Relaxed point defects in WN18 (P-3)

Each is one defect in a periodic cell, named by the atoms that it adds and removes. Nearby atoms may have rearranged, and its site needn't be the most stable one. Unless it was free, the lattice is the bulk crystal's, which may come from another functional.

Si in place of one N atom (N107SiW6, charge +3), loosely relaxed in r2SCAN+rVV10:
114
Lattice="9.2773 0 -7.2616 -4.6387 8.0344 -7.2616 4.6387 8.0344 7.2616" pbc="T T T"
N 4.867 10.018 -11.61
N 6.137 5.177 -11.139
Si 6.424 9.105 -11.109
N 5.945 9.554 -9.383
N 2.899 7.986 -8.763
N 2.21 8.893 -8.68
N 6.882 9.763 -8.663
N 1.512 9.89 -8.666
N -0.211 6.997 -8.601
N 5.495 6.34 -8.49
N 6.232 12.821 -8.53
N 7.855 4.05 -8.428
N 5.022 5.3 -8.382
N 4.478 4.221 -8.327
N 7.805 9.94 -7.988
W 9.016 5.188 -7.312
W 0.003 5.478 -7.328
W 4.864 13.441 -7.228
W 9.323 10.912 -6.912
N 4.765 11.711 -6.376
N 1.276 11.824 -6.382
N 4.169 10.655 -6.3
N 7.638 6.039 -6.192
N 1.36 6.355 -6.234
N -1.518 6.469 -6.212
N 0.317 9.294 -6.209
N 3.649 9.644 -6.169
N 2.565 6.381 -6.076
N 7.056 7.101 -6.11
N 6.158 14.232 -6.085
N 3.018 3.169 -5.982
N 5.745 3.504 -6.026
N 9.26 3.617 -6.042
N 6.474 8.083 -5.978
N 3.694 6.428 -5.896
N 7.347 14.418 -5.932
N -2.122 7.384 -5.839
N 9.624 9.352 -5.746
N 7.845 11.401 -5.689
N 8.444 14.645 -5.7
N -2.816 8.301 -5.504
N 1.094 12.352 -5.298
N 9.439 2.78 -5.249
N -1.592 10.989 -5.162
N 5.424 0.832 -5.061
N 0.86 9.11 -5.134
N 5.712 4.179 -5.025
N 2.536 2.764 -4.947
N 10.205 8.86 -4.81
N 7.205 10.89 -4.794
N 10.653 12.572 -4.826
N 0.967 12.879 -4.287
N 6.118 0.63 -4.164
N 5.754 4.845 -4.087
N 1.335 8.862 -4.121
N -1.692 10.459 -4.098
N 2.036 2.418 -3.972
N 10.738 8.351 -3.929
N 6.562 10.463 -3.945
N 11.534 5.328 -3.469
N 3.278 15.396 -3.371
N 2.224 5.479 -3.308
N -1.569 7.891 -3.27
N 3.336 11.32 -3.288
N 7.902 7.378 -3.206
N 7.11 13.427 -3.222
N 7.858 3.806 -2.439
N 11.193 5.091 -2.399
N 3.829 15.192 -2.385
N 1.708 5.125 -2.34
N 8.482 7.088 -2.26
N -1.183 7.311 -2.303
N 3.385 11.912 -2.304
N -1.286 3.406 -2.187
N 6.589 13.155 -2.236
N 8.193 4.34 -1.52
N 5.359 6.515 -1.5
N 4.61 4.279 -1.405
N 5.002 5.432 -1.423
N -0.693 6.732 -1.423
N 2.4 8.044 -1.357
N 1.221 4.684 -1.321
N 9.121 6.844 -1.256
N 3.395 12.508 -1.25
N 0.948 14.532 -1.328
N 5.31 9.728 -1.229
N 6.114 12.816 -1.173
N 0.881 1.602 -1.054
N 2.016 1.738 -1.055
N 3.227 1.837 -1.11
N 12.036 7.981 -1.087
N 1.862 9.026 -1.112
N 6.448 9.778 -1.113
N 7.661 9.799 -1.051
N 10.513 9.78 -1.064
N 0.446 13.539 -1.057
N 11.285 8.848 -1.04
N 1.33 10.099 -0.907
N -0.111 12.493 -0.793
W 4.788 2.663 -0.334
W 9.089 10.612 0.02
N 1.107 6.231 0.926
N 7.973 6.075 1.043
N 2.317 6.325 0.954
N 3.453 6.458 1.036
N 3.21 3.478 1.076
N 7.164 6.984 1.069
N 4.547 11.955 1.131
N 6.387 7.818 1.164
N 4.049 10.848 1.182
N 9.323 9.026 1.258
N 3.611 9.794 1.282
N 1.343 11.923 1.42
N 3.43 10.82 4.114

Si in place of one N atom (N107SiW6, atomic moments summing to 0.9 μB), loosely relaxed in r2SCAN+rVV10:
114
Lattice="9.2773 0 -7.2616 -4.6387 8.0344 -7.2616 4.6387 8.0344 7.2616" pbc="T T T"
N 6.666 10.626 -11.281
N 4.532 4.348 -8.644
N 5.097 5.425 -8.591
N 5.61 6.448 -8.603
N 5.523 9.648 -8.587
N 8.111 4.349 -8.476
N -0.206 6.875 -8.475
N 2.742 7.786 -8.457
N 6.652 9.804 -8.463
N 2.2 8.782 -8.417
N 1.639 9.884 -8.361
N 7.855 9.922 -8.39
N 6.354 12.994 -8.412
W 0.091 10.559 -7.074
N 4.641 11.736 -6.293
N 3.045 3.274 -6.222
N 5.684 3.991 -6.204
N -1.42 6.112 -6.177
N 1.42 6.075 -6.161
N 7.849 6.18 -6.191
N 4.123 10.649 -6.173
N 9.315 3.771 -6.105
N -2.06 7.138 -6.109
N 7.154 7.172 -6.15
N 6.476 8.089 -6.056
N 9.474 9.16 -6.053
N 7.803 11.324 -6.052
N 5.939 14.355 -6.139
N 7.153 14.388 -6.089
N 2.62 6.196 -6.048
N -2.695 8.084 -5.989
N 3.675 9.608 -5.994
N 1.292 11.728 -6.019
N 8.292 14.465 -5.976
N 8.756 2.712 -5.944
N 3.745 6.352 -5.886
N 0.411 9.049 -5.879
N 5.019 1.529 -5.817
N 8.262 1.697 -5.727
N 2.682 2.944 -5.116
N 5.889 3.832 -5.019
N 9.959 8.987 -4.958
N -1.986 10.875 -4.952
N 7.3 10.912 -5.032
N 10.448 12.343 -5.029
N 1.23 12.407 -5.016
N 5.447 1.905 -4.758
N 0.965 8.775 -4.838
N 2.289 2.66 -4.073
N 6.778 10.562 -4.069
N 10.452 12.98 -4.073
N 1.209 13.054 -4.07
N 6.221 4.29 -3.93
N 1.524 8.422 -3.896
N 10.415 8.76 -3.927
N 5.727 1.635 -3.565
N 11.78 5.534 -3.298
N 7.612 7.32 -3.298
N -1.32 7.455 -3.252
N 3.503 11.169 -3.279
N 6.932 13.561 -3.314
N 3.439 15.413 -3.295
N -1.036 3.162 -3.248
N 2.647 5.466 -3.134
Si 6.254 3.023 -2.604
N 8.27 7.017 -2.404
N -1.067 3.753 -2.262
N 11.358 5.247 -2.263
N -0.795 7.157 -2.273
N 3.476 11.766 -2.296
N 6.495 13.175 -2.323
N 3.917 15.134 -2.288
N 8.002 3.501 -2.212
N 2.086 5.167 -2.174
N 5.153 3.943 -1.472
N 8.998 6.763 -1.475
N 5.257 5.184 -1.399
N 1.019 1.717 -1.29
N 8.266 4.269 -1.34
N 5.33 6.312 -1.29
N 12.084 8.03 -1.274
N 5.534 9.583 -1.289
N 3.379 12.378 -1.258
N 6.089 12.742 -1.269
N 1.006 14.51 -1.278
N 1.549 4.803 -1.155
N -0.217 6.916 -1.24
N 2.734 7.96 -1.169
N 6.676 9.68 -1.202
N 7.881 9.772 -1.164
N 0.54 13.47 -1.164
N 2.152 1.753 -1.132
N 2.077 8.895 -1.107
N 11.411 8.943 -1.12
N 1.412 9.909 -1.099
N 0.018 12.379 -1.106
N 3.356 1.755 -0.982
N 10.729 9.941 -1.031
W 9.31 5.359 -0.085
W 9.239 10.834 -0.147
W 0.022 5.386 0.03
W -0.012 10.741 -0.032
W 4.636 13.318 -0.007
N 7.808 6.206 0.936
N 1.413 6.246 1.121
N 7.221 7.243 1.107
N 4.622 11.674 1.054
N 2.625 6.25 1.159
N 3.767 6.284 1.232
N 4.09 10.591 1.165
N 1.24 11.691 1.217
N 3.239 3.204 1.31
N 6.603 8.197 1.301
N 3.619 9.561 1.332

Si in place of one N atom (N107SiW6, charge +2, atomic moments summing to 0.9 μB), loosely relaxed in r2SCAN+rVV10:
114
Lattice="9.2773 0 -7.2616 -4.6387 8.0344 -7.2616 4.6387 8.0344 7.2616" pbc="T T T"
N 6.482 10.719 -11.289
N 5.602 6.45 -8.661
N 4.5 4.362 -8.566
N 5.095 5.429 -8.565
N 5.508 9.682 -8.606
N 8.094 4.37 -8.499
N -0.189 6.855 -8.455
N 6.637 9.841 -8.477
N 6.276 12.956 -8.496
N 2.755 7.808 -8.42
N 2.207 8.798 -8.407
N 1.621 9.895 -8.354
N 7.838 9.963 -8.403
W 9.268 5.42 -7.271
W 0.09 10.538 -6.984
N 4.671 11.763 -6.329
N 5.878 3.934 -6.175
N 1.449 6.029 -6.159
N -1.383 6.067 -6.159
N 7.822 6.225 -6.219
N 7.142 7.23 -6.177
N 4.153 10.676 -6.199
N 5.995 14.369 -6.195
N 3.186 3.276 -6.091
N 9.284 3.809 -6.116
N 2.651 6.132 -6.071
N -2.021 7.094 -6.078
N 6.475 8.155 -6.08
N 9.455 9.186 -6.064
N 7.801 11.37 -6.065
N 7.212 14.406 -6.128
N 8.692 2.765 -5.977
N 3.708 9.637 -6.016
N 1.269 11.749 -5.992
N 8.345 14.489 -5.992
N 3.782 6.268 -5.929
N -2.653 8.041 -5.948
N 0.503 9.012 -5.893
N 8.158 1.766 -5.775
N 2.724 2.869 -5.045
N 5.934 4.112 -5.027
N 9.916 8.993 -4.963
N 7.323 10.968 -5.028
N 10.454 12.312 -5.017
N 1.218 12.468 -5.011
N 1.115 8.717 -4.883
N -2.074 10.886 -4.905
N 5.39 1.524 -4.698
N 2.26 2.535 -4.051
N 6.822 10.627 -4.051
N 1.211 13.147 -4.091
N 1.696 8.357 -3.965
N 10.448 12.915 -4.038
N 5.996 4.338 -3.857
N 10.349 8.744 -3.925
N 5.805 1.629 -3.567
N 7.58 7.259 -3.287
N -1.234 7.605 -3.286
N 3.445 11.189 -3.308
N 6.928 13.645 -3.288
N 3.539 15.47 -3.292
N -0.998 3.133 -3.238
N 2.636 5.374 -3.173
Si 6.162 3.023 -2.557
N 8.24 7.004 -2.381
N 7.946 3.561 -2.251
N -1.057 3.745 -2.267
N 11.38 5.268 -2.294
N -0.757 7.245 -2.304
N 3.456 11.763 -2.311
N 6.503 13.207 -2.313
N 3.978 15.149 -2.277
N 2.072 5.124 -2.2
N 5.071 3.919 -1.43
N 8.192 4.289 -1.355
N 5.159 5.167 -1.38
N 8.963 6.799 -1.432
N 5.511 9.559 -1.4
N 5.216 6.296 -1.293
N -0.224 6.94 -1.264
N 12.076 8.092 -1.29
N 6.639 9.71 -1.25
N 3.398 12.35 -1.257
N 6.104 12.72 -1.279
N 1.061 14.522 -1.266
N 1.047 1.696 -1.248
N 1.538 4.812 -1.163
N 2.708 7.952 -1.177
N 0.575 13.489 -1.161
N 2.174 1.726 -1.066
N 2.059 8.893 -1.118
N 11.374 8.979 -1.119
N 7.842 9.805 -1.13
N 1.399 9.91 -1.114
N 0.029 12.407 -1.116
N 10.653 9.949 -1.018
N 3.379 1.712 -0.89
W 9.176 10.829 -0.177
W 9.353 5.389 -0.077
W -0.012 10.766 -0.034
W 4.649 13.269 0.002
N 7.865 6.186 0.973
N 4.662 11.616 1.041
N 2.603 6.234 1.135
N 1.392 6.261 1.101
N 7.233 7.21 1.086
N 3.746 6.237 1.203
N 6.593 8.154 1.234
N 4.106 10.543 1.16
N 1.249 11.701 1.204
N 3.617 9.523 1.334
N 3.285 3.109 1.418
N 9.624 9.352 1.5
N 2.598 5.563 3.972

Ce in place of one W atom (CeN108W5, charge -2), loosely relaxed in r2SCAN+rVV10:
114
Lattice="9.2773 0 -7.2616 -4.6387 8.0344 -7.2616 4.6387 8.0344 7.2616" pbc="T T T"
N 7.918 4.214 -8.675
N 5.649 6.466 -8.597
N 5.513 9.669 -8.58
N 5.188 5.429 -8.452
N -0.263 6.914 -8.499
N 2.719 7.997 -8.531
N 6.115 12.811 -8.461
N 4.664 4.338 -8.357
N 2.057 8.926 -8.424
N 6.643 9.776 -8.428
N 1.39 9.934 -8.371
N 7.845 9.859 -8.328
W 4.677 2.704 -7.274
W 0.005 5.353 -7.243
Ce 9.291 5.359 -7.167
W 4.642 13.387 -7.235
N -1.436 6.144 -6.184
N 1.415 6.21 -6.185
N -2.107 7.155 -6.153
N 3.171 3.291 -6.062
N 2.625 6.288 -6.145
N 3.76 6.396 -6.06
N -2.767 8.086 -6.079
N 0.207 9.134 -6.065
N 4.109 10.679 -6.106
N 4.686 11.746 -6.143
N 6.042 14.245 -6.149
N 7.254 14.286 -6.11
N 9.271 3.359 -5.957
N 5.882 3.675 -6.016
N 7.548 6.375 -5.966
N 9.514 9.139 -6.016
N 3.591 9.663 -6.022
N 7.83 11.298 -6.027
N 1.234 11.672 -6.025
N 8.394 14.352 -6.025
N 8.12 1.3 -5.891
N 8.683 2.313 -5.933
N 6.936 7.406 -5.931
N 6.337 8.398 -5.88
N 2.744 2.843 -5.02
N 0.802 8.989 -5.02
N 10.366 12.269 -5.027
N 5.353 0.931 -4.938
N 5.77 4.232 -4.949
N 10.051 8.963 -4.948
N -1.902 10.92 -4.945
N 7.411 10.977 -4.94
N 1.167 12.203 -4.942
N 2.298 2.445 -4.039
N 1.364 8.802 -4.035
N 10.245 12.851 -4.044
N 5.816 0.671 -3.918
N 5.722 4.783 -3.942
N 10.551 8.737 -3.939
N -2.353 10.599 -3.939
N 6.959 10.711 -3.917
N 1.165 12.733 -3.921
N 2.557 5.514 -3.461
N -1.425 7.496 -3.46
N 8.134 3.07 -3.168
N 11.817 5.506 -3.175
N 7.878 7.472 -3.178
N 3.664 11.163 -3.245
N 7.052 13.66 -3.247
N 3.21 15.346 -3.248
N -1.236 3.639 -2.459
N 2.106 5.143 -2.458
N -0.87 7.284 -2.462
N 3.577 11.762 -2.266
N 6.578 13.279 -2.271
N 3.772 15.122 -2.27
N 8.124 3.701 -2.208
N 11.276 5.176 -2.217
N 8.43 7.168 -2.217
N 1.673 4.743 -1.413
N -0.299 7.101 -1.424
N 0.856 1.649 -1.342
N 5.635 6.455 -1.314
N 2.781 7.948 -1.332
N 12.055 7.972 -1.309
N 5.564 9.708 -1.286
N 1.003 14.414 -1.28
N 1.983 1.777 -1.193
N 8.045 4.348 -1.188
N 5.158 5.425 -1.162
N 9.029 6.918 -1.195
N 2.109 8.862 -1.19
N 11.396 8.898 -1.162
N 6.699 9.818 -1.17
N 3.425 12.371 -1.233
N 6.126 12.836 -1.241
N 0.522 13.38 -1.17
N 3.188 1.876 -1.094
N 4.625 4.345 -1.063
N 1.419 9.856 -1.096
N 7.904 9.894 -1.107
N 10.724 9.897 -1.065
N -0.024 12.302 -1.114
W 4.595 2.7 -0.013
W 0.001 10.662 -0.016
N 7.841 6.135 1.118
N 7.205 7.168 1.149
N 4.135 10.66 1.112
N 4.683 11.742 1.079
N 6.581 8.125 1.226
N 9.496 9.168 1.241
N 3.651 9.627 1.191
N 1.261 11.678 1.191
N 3.163 3.265 1.25
N 1.747 6.355 1.298
N 2.946 6.368 1.329
N 4.104 6.389 1.378
N 3.492 11.097 3.799

Ce in place of one W atom (CeN108W5), loosely relaxed in r2SCAN+rVV10:
114
Lattice="9.2773 0 -7.2616 -4.6387 8.0344 -7.2616 4.6387 8.0344 7.2616" pbc="T T T"
N 5.577 6.481 -8.67
N 4.566 4.359 -8.471
N 5.097 5.449 -8.542
N -0.339 6.951 -8.517
N 2.67 7.963 -8.474
N 5.559 9.572 -8.462
N 6.158 12.816 -8.526
N 8.056 4.592 -8.423
N 2.032 8.911 -8.382
N 6.691 9.731 -8.41
N 7.894 9.877 -8.414
N 1.398 9.942 -8.339
W 4.692 13.38 -7.29
Ce 8.881 6.386 -6.324
N 5.797 3.869 -6.16
N -1.55 6.171 -6.238
N 1.276 6.245 -6.156
N 6.08 14.27 -6.221
N 3.095 3.252 -6.146
N -2.152 7.213 -6.089
N 4.178 10.717 -6.101
N 7.844 11.309 -6.124
N 4.742 11.794 -6.12
N 7.285 14.333 -6.106
N 8.363 1.944 -6.042
N 2.482 6.254 -6.043
N 9.437 9.065 -6.034
N 0.204 9.252 -5.999
N 3.678 9.69 -6.033
N 1.271 11.777 -6.029
N 8.65 3.051 -5.873
N 3.616 6.297 -5.887
N -2.746 8.174 -5.903
N 8.415 14.43 -5.949
N 6.815 7.158 -5.844
N 8.945 4.205 -5.678
N 5.586 1.005 -5.061
N 2.72 2.868 -5.061
N 5.759 4.25 -5.015
N 6.113 7.6 -4.96
N 0.847 9.047 -4.994
N 10.003 9.182 -4.956
N 7.429 10.947 -5.046
N -1.967 11.053 -5.015
N 10.433 12.235 -5.034
N 1.24 12.336 -4.959
N 6.172 0.699 -4.12
N 5.429 8.016 -4.128
N 10.384 12.835 -4.057
N 2.322 2.529 -4.038
N 1.442 8.798 -4.043
N 6.982 10.648 -4.03
N -2.465 10.737 -4.028
N 1.271 12.888 -3.951
N 5.779 4.656 -3.938
N 10.536 9.254 -3.944
N 8.752 6.77 -3.719
N -0.991 7.07 -3.457
N 3.527 15.438 -3.437
N 3.648 11.148 -3.259
N 6.988 13.592 -3.277
N 8.215 2.884 -3.084
N 1.929 5.353 -3.131
N 8.922 6.819 -2.576
N 3.901 15.184 -2.379
N -0.66 7.118 -2.349
N 3.548 11.758 -2.29
N 6.513 13.269 -2.28
N 8.202 3.58 -2.173
N 11.388 5.24 -2.217
N -1.303 4.028 -2.117
N 1.819 5.15 -2.043
N 5.825 6.432 -1.419
N 9.079 6.903 -1.393
N 2.893 8.013 -1.424
N 5.573 9.705 -1.351
N 6.71 9.797 -1.251
N 3.379 12.383 -1.267
N 0.86 2.085 -1.168
N 8.122 4.301 -1.201
N 5.282 5.442 -1.232
N -0.302 7.154 -1.201
N 12.037 8.036 -1.161
N 2.172 8.88 -1.235
N 7.92 9.861 -1.187
N 6.069 12.888 -1.222
N 0.559 13.444 -1.161
N 1.011 14.493 -1.232
N 3.212 1.947 -1.077
N 2.002 2.031 -1.101
N 4.679 4.399 -1.1
N 11.403 8.989 -1.105
N 1.441 9.838 -1.094
N 10.754 10.009 -1.102
N 0.047 12.345 -1.144
W 0.036 10.703 -0.092
W 9.267 10.782 -0.089
W 4.64 2.778 0.003
W 4.549 13.436 -0.016
N 7.913 6.237 0.951
N 7.276 7.265 1.021
N 6.648 8.212 1.142
N 3.631 9.641 1.099
N 4.093 10.69 1.065
N 4.606 11.788 1.079
N 3.161 3.392 1.205
N 4.17 6.439 1.232
N 9.575 9.287 1.21
N 1.27 11.618 1.189
N 3.017 6.502 1.265
N 1.818 6.568 1.298
N 5.073 7.978 3.632
N 4.299 8.77 3.728
N 2.715 5.62 4.143

Ce in place of one W atom (CeN108W5, charge +2), loosely relaxed in r2SCAN+rVV10:
114
Lattice="9.2773 0 -7.2616 -4.6387 8.0344 -7.2616 4.6387 8.0344 7.2616" pbc="T T T"
N 8.146 4.288 -8.679
N 5.57 6.447 -8.567
N -0.334 6.775 -8.62
N 2.712 7.823 -8.608
N 5.512 9.702 -8.633
N 6.073 12.835 -8.585
N 2.041 8.742 -8.473
N 6.636 9.876 -8.477
N 4.619 4.299 -8.366
N 5.118 5.404 -8.435
N 1.372 9.746 -8.394
N 7.83 10.037 -8.381
N 8.147 4.702 -7.54
W -0.017 10.623 -7.345
Ce 9.187 6.503 -6.575
N 5.907 14.375 -6.394
N -1.55 5.99 -6.338
N -2.159 7.035 -6.254
N 4.029 10.797 -6.255
N 4.594 11.875 -6.266
N 7.118 14.35 -6.297
N 1.26 6.141 -6.217
N 3.519 9.776 -6.19
N 8.255 14.372 -6.155
N 8.942 1.814 -6.102
N 2.458 6.267 -6.128
N -2.767 7.997 -6.132
N 9.408 9.046 -6.077
N 0.205 9.078 -6.081
N 1.203 11.626 -6.128
N 7.988 1.264 -5.963
N 3.024 3.366 -6.039
N 5.748 3.664 -6.004
N 3.591 6.402 -5.985
N 6.703 7.624 -6.023
N 7.82 11.328 -6.046
N 5.877 8.243 -5.612
N 5.708 4.413 -5.062
N 0.812 8.866 -5.056
N 5.291 0.87 -4.971
N 2.658 3.543 -4.958
N 9.719 4.401 -5.005
N 9.882 9.201 -4.956
N -1.713 10.654 -5.016
N 7.42 10.907 -4.985
N 1.211 12.114 -5.021
N 10.356 12.273 -4.987
N 5.746 5.126 -4.158
N 9.84 3.736 -4.124
N 1.378 8.602 -4.091
N 5.738 0.537 -3.971
N 8.561 6.777 -3.993
N -1.929 10.158 -4.003
N 6.993 10.533 -3.983
N 1.276 12.61 -3.986
N 10.275 12.875 -4.016
N 2.071 3.64 -3.892
N 10.335 9.333 -3.914
N -1.304 7.093 -3.519
N 6.934 13.53 -3.367
N 3.205 15.256 -3.396
N 3.71 10.96 -3.348
N 2.411 4.828 -3.207
N 7.488 2.907 -3.147
N 8.778 6.813 -2.851
N -1.111 3.884 -2.501
N -0.893 7.209 -2.451
N 3.6 11.582 -2.389
N 6.522 13.172 -2.356
N 3.736 15.009 -2.406
N 7.753 3.606 -2.273
N 11.397 5.163 -2.252
N 1.842 4.9 -2.102
N 8.98 6.897 -1.679
N 12.088 8.068 -1.601
N 0.875 1.695 -1.543
N 0.971 14.561 -1.475
N 5.565 6.379 -1.369
N 3.426 12.216 -1.371
N 2.003 1.756 -1.338
N 7.96 4.342 -1.343
N -0.46 7.35 -1.329
N 2.715 7.998 -1.318
N 11.442 8.971 -1.326
N 5.551 9.609 -1.319
N 6.131 12.769 -1.281
N 0.542 13.521 -1.266
N 3.206 1.788 -1.194
N 4.61 4.231 -1.18
N 5.118 5.332 -1.242
N 2.065 8.931 -1.176
N 6.672 9.767 -1.16
N 1.399 9.938 -1.082
N 10.795 9.969 -1.098
N 0.031 12.435 -1.107
N 1.522 5.21 -1.048
N 7.874 9.883 -1.04
W 9.182 5.39 -0.196
W 9.345 10.67 -0.068
W -0.003 10.817 -0.073
W 4.563 13.262 -0.11
N 7.784 6.341 0.75
N 7.18 7.358 0.996
N 4.627 11.64 1.012
N 3.116 3.146 1.169
N 9.438 9.185 1.217
N 4.069 10.578 1.186
N 1.219 11.644 1.241
N 6.582 8.291 1.286
N 4.329 6.393 1.445
N 3.189 6.539 1.431
N 1.994 6.704 1.425
N 3.577 9.564 1.4
N 2.798 5.426 4.12

Ce in place of one W atom (CeN108W5, charge -1, atomic moments summing to 0.7 μB), loosely relaxed in r2SCAN+rVV10:
114
Lattice="9.2773 0 -7.2616 -4.6387 8.0344 -7.2616 4.6387 8.0344 7.2616" pbc="T T T"
N 7.911 4.301 -8.653
N 5.625 6.475 -8.589
N 5.51 9.671 -8.577
N 5.163 5.437 -8.451
N -0.269 6.914 -8.512
N 2.731 8.001 -8.545
N 6.119 12.792 -8.454
N 4.642 4.345 -8.363
N 2.061 8.924 -8.432
N 6.642 9.762 -8.436
N 1.386 9.926 -8.37
N 7.848 9.828 -8.347
W 4.669 2.714 -7.279
W 4.642 13.379 -7.231
Ce 9.355 5.376 -7.035
N -1.447 6.134 -6.208
N 1.404 6.211 -6.199
N -2.12 7.144 -6.187
N 3.176 3.287 -6.056
N 2.613 6.293 -6.144
N -2.782 8.075 -6.112
N 0.185 9.147 -6.063
N 4.089 10.675 -6.109
N 4.669 11.739 -6.147
N 6.053 14.226 -6.149
N 7.265 14.252 -6.113
N 8.64 2.249 -5.952
N 9.207 3.303 -6.046
N 5.89 3.686 -6.034
N 3.748 6.404 -6.046
N 7.6 6.403 -5.991
N 9.522 9.107 -6.037
N 3.566 9.661 -6.023
N 7.829 11.273 -6.042
N 1.221 11.679 -6.042
N 8.405 14.305 -6.03
N 6.955 7.415 -5.924
N 8.102 1.23 -5.849
N 6.333 8.387 -5.847
N 2.742 2.847 -5.015
N 5.771 4.249 -4.97
N 0.774 8.983 -5.018
N 10.068 8.974 -4.966
N -1.924 10.914 -4.971
N 10.393 12.241 -5.021
N 5.35 0.935 -4.948
N 7.413 10.971 -4.948
N 1.166 12.194 -4.95
N 2.289 2.461 -4.032
N 5.718 4.805 -3.966
N 1.326 8.774 -4.031
N 10.583 8.784 -3.957
N -2.372 10.575 -3.968
N 10.305 12.822 -4.032
N 5.799 0.676 -3.922
N 6.963 10.724 -3.92
N 1.175 12.712 -3.923
N -1.488 7.473 -3.499
N -1.015 3.192 -3.446
N 2.529 5.496 -3.424
N 3.656 11.145 -3.253
N 7.074 13.666 -3.253
N 3.204 15.356 -3.26
N 8.136 3.089 -3.181
N 11.839 5.489 -3.156
N 7.905 7.482 -3.176
N -0.94 7.205 -2.511
N -1.172 3.742 -2.433
N 2.073 5.151 -2.417
N 3.575 11.749 -2.278
N 6.591 13.284 -2.282
N 3.766 15.127 -2.283
N 8.122 3.716 -2.218
N 11.288 5.157 -2.203
N 8.454 7.172 -2.215
N -0.379 6.95 -1.485
N 1.63 4.779 -1.363
N 0.855 1.648 -1.34
N 5.636 6.457 -1.314
N 2.774 7.928 -1.323
N 12.042 7.968 -1.302
N 5.569 9.683 -1.308
N 6.128 12.84 -1.257
N 0.982 14.414 -1.308
N 1.984 1.773 -1.2
N 8.039 4.357 -1.196
N 5.155 5.427 -1.174
N 9.05 6.914 -1.194
N 2.105 8.848 -1.193
N 11.396 8.904 -1.166
N 6.701 9.808 -1.183
N 3.428 12.365 -1.248
N 0.515 13.375 -1.186
N 3.189 1.87 -1.106
N 4.619 4.346 -1.083
N 1.418 9.845 -1.113
N 7.906 9.899 -1.108
N 10.741 9.919 -1.081
N -0.017 12.29 -1.117
W 4.592 2.705 -0.021
W 0 10.654 -0.025
W 4.646 13.385 -0.005
N 7.848 6.146 1.114
N 7.218 7.183 1.145
N 4.147 10.654 1.105
N 4.691 11.738 1.064
N 3.133 3.282 1.23
N 6.6 8.143 1.222
N 9.512 9.172 1.221
N 3.665 9.621 1.201
N 1.264 11.653 1.193
N 1.811 6.369 1.365
N 3.012 6.397 1.394
N 4.166 6.429 1.443

Ce in place of one W atom (CeN108W5, charge +1, atomic moments summing to 0.7 μB), loosely relaxed in r2SCAN+rVV10:
114
Lattice="9.2773 0 -7.2616 -4.6387 8.0344 -7.2616 4.6387 8.0344 7.2616" pbc="T T T"
N 2.916 8.063 -8.994
N 5.848 6.519 -8.778
N 8.235 3.949 -8.689
N 2.233 8.922 -8.673
N 5.484 9.775 -8.668
N 5.314 5.527 -8.577
N -0.411 6.901 -8.569
N 6.622 9.812 -8.536
N 6.055 12.967 -8.533
N 4.709 4.489 -8.425
N 7.828 9.822 -8.441
N 1.551 9.88 -8.382
W 4.649 2.871 -7.329
N 3.628 6.606 -6.51
N 2.5 6.436 -6.425
N 1.303 6.288 -6.284
N -1.511 6.119 -6.187
N 9.459 9.014 -6.156
N 4.063 10.788 -6.166
N 4.615 11.866 -6.189
N 5.999 14.312 -6.191
N 5.99 3.81 -6.121
N -2.163 7.132 -6.055
N 0.163 9.2 -6.096
N 3.576 9.753 -6.091
N 7.752 11.197 -6.124
N 1.11 11.717 -6.07
N 8.35 14.248 -6.054
N 7.211 14.258 -6.144
N 3.26 3.545 -6.034
N 9.303 2.824 -5.85
N 6.434 7.301 -5.913
N -2.811 8.063 -5.884
N 6.285 8.401 -5.894
N 8.569 1.877 -5.697
N 7.871 0.98 -5.529
N 8.746 5.634 -5.322
N -1.807 10.968 -5.223
N 5.848 4.358 -5.051
N 10.004 8.772 -5.105
N 10.308 12.248 -5.069
N 2.726 3.089 -5.05
N 0.738 9.008 -5.042
N 7.313 10.958 -5.024
N 1.041 12.206 -4.965
N 5.095 1.107 -4.927
N 8.686 5.743 -4.219
N 2.181 2.693 -4.117
N 10.506 8.475 -4.112
N 1.272 8.774 -4.056
N -1.939 10.647 -4.134
N 10.24 12.881 -4.113
N 5.772 4.903 -4.04
N 6.828 10.766 -4
N 1.036 12.717 -3.937
N 5.378 0.849 -3.843
N 2.891 5.914 -3.712
N 11.64 5.521 -3.348
N 3.54 11.188 -3.325
N 6.981 13.647 -3.313
N 2.973 15.256 -3.28
N 8.066 3.104 -3.145
N 7.628 7.916 -2.958
N 2.436 5.367 -2.806
N -1.202 3.48 -2.532
N 11.155 5.255 -2.336
N -0.581 7.246 -2.305
N 3.469 11.769 -2.336
N 6.501 13.292 -2.331
N 3.58 15.066 -2.323
N 8.062 3.772 -2.208
N 8.244 7.479 -2.091
N 1.98 4.8 -1.844
N -0.199 6.672 -1.434
N 2.764 7.953 -1.371
N 1.034 1.8 -1.302
N 2.187 1.778 -1.304
N 3.389 1.765 -1.323
N 11.98 8.049 -1.284
N 5.498 9.802 -1.342
N 3.34 12.354 -1.285
N 6.037 12.872 -1.296
N 4.77 4.282 -1.216
N 7.986 4.472 -1.228
N 5.156 5.429 -1.193
N 5.505 6.52 -1.227
N 8.938 7.065 -1.194
N 2.089 8.871 -1.24
N 11.312 8.975 -1.185
N 1.401 9.862 -1.161
N 6.616 10.002 -1.186
N 0.435 13.387 -1.174
N 0.875 14.443 -1.244
N 10.635 9.977 -1.143
N 7.81 10.158 -1.092
N -0.072 12.287 -1.146
W 4.745 2.643 -0.155
Ce 0.687 4.34 -0.077
W -0.05 10.637 -0.077
W 4.547 13.392 -0.06
W 9.213 5.483 -0.006
N 2.952 3.278 0.862
N 2.035 6.273 0.908
N 4.101 10.652 1.04
N 4.628 11.744 1.015
N 7.771 6.249 1.102
N 7.192 7.317 1.127
N 3.631 9.611 1.11
N 6.624 8.307 1.198
N 9.446 9.337 1.179
N 1.165 11.594 1.184
N 3.17 6.437 1.252
N 4.265 6.619 1.601
N 3.266 11.049 3.691
